Relaxed structures: In0.3125Ga0.6875P/AlP on In0.3125Ga0.6875P(001)

Each layer is strained to the substrate's lattice, and an alloy is one quasirandom cell.

Bulk AlP, strained in its (001) plane (AlP), relaxed in r2SCAN+rVV10:
{"group": "I-4m2", "cell": {"a": 3.943, "c": 5.347}, "sites": [["Al", "2d", 0, 0.5, 0.75], ["P", "2b", 0, 0, 0.5]]}

A superlattice of the two layers (24 Al, 15 Ga, 9 In and 48 P atoms), relaxed in r2SCAN:
96
Lattice="7.8857 0 0 0 7.8857 0 0 0 32.779" pbc="T T T"
In 0.027 3.959 0.749
In 0.034 7.87 0.741
In 3.912 7.874 0.744
Ga 3.914 3.965 0.756
P 5.819 4.033 2.138
P 5.917 7.793 2.223
P 1.973 0.007 2.342
P 2.061 3.942 2.253
Ga 1.991 1.99 3.638
In 5.902 1.991 3.604
Ga 1.987 5.9 3.618
Ga 5.897 5.894 3.572
P 3.965 5.911 4.939
P 7.862 5.897 4.917
P 0.087 1.982 5.035
P 3.859 1.972 5.058
Ga 3.947 3.976 6.307
Ga 7.881 3.974 6.305
Ga 3.946 7.85 6.308
Ga 7.881 7.849 6.307
P 5.912 3.943 7.647
P 1.973 4.045 7.585
P 1.983 7.778 7.608
P 5.897 0 7.67
In 1.99 1.983 9.015
Ga 5.893 1.989 9.014
Ga 1.988 5.896 8.998
Ga 5.897 5.898 9
P 0.011 5.912 10.271
P 7.783 1.967 10.391
P 3.93 5.826 10.359
P 4.04 2.07 10.48
In 0.005 3.981 11.869
Ga 3.948 3.988 11.861
In 0.006 7.841 11.872
In 3.945 7.851 11.864
P 2.072 3.947 13.331
P 5.818 4.064 13.285
P 1.979 0.003 13.43
P 5.915 7.768 13.388
Ga 1.999 1.995 14.717
In 5.899 1.999 14.718
Ga 1.995 5.896 14.715
Ga 5.894 5.89 14.756
P 0.104 1.992 16.126
P 0.013 5.889 16.055
P 3.933 5.907 16.099
P 3.848 1.977 16.17
Al 0.026 3.956 17.434
Al 0.025 7.869 17.394
Al 3.922 7.87 17.438
Al 3.921 3.957 17.451
P 5.92 3.944 18.741
P 5.926 7.884 18.724
P 1.969 3.96 18.792
P 1.963 7.866 18.773
Al 1.969 1.967 20.087
Al 5.919 1.968 20.068
Al 1.969 5.917 20.119
Al 5.919 5.917 20.072
P 3.949 1.969 21.407
P 7.882 1.97 21.412
P 3.955 5.916 21.419
P 7.875 5.915 21.424
Al 3.947 0.002 22.744
Al 7.882 0.002 22.745
Al 3.947 3.94 22.745
Al 7.882 3.94 22.745
P 1.971 0 24.067
P 5.915 0.001 24.074
P 1.969 3.942 24.073
P 5.917 3.941 24.079
Al 1.967 1.968 25.401
Al 5.917 1.968 25.402
Al 1.967 5.918 25.402
Al 5.918 5.918 25.403
P 3.944 1.968 26.718
P 7.883 1.961 26.738
P 3.943 5.918 26.723
P 7.884 5.925 26.743
Al 3.945 3.94 28.039
Al 3.945 0.003 28.053
Al 7.881 0.004 28.096
Al 7.881 3.94 28.052
P 1.994 0.01 29.402
P 5.887 0.004 29.42
P 1.976 3.935 29.356
P 5.907 3.941 29.376
Al 1.992 1.994 30.722
Al 5.889 1.993 30.737
Al 1.99 5.894 30.686
Al 5.889 5.895 30.727
P 0.005 1.975 31.991
P 0.017 5.912 31.956
P 3.933 2.075 32.095
P 3.916 5.817 32.06
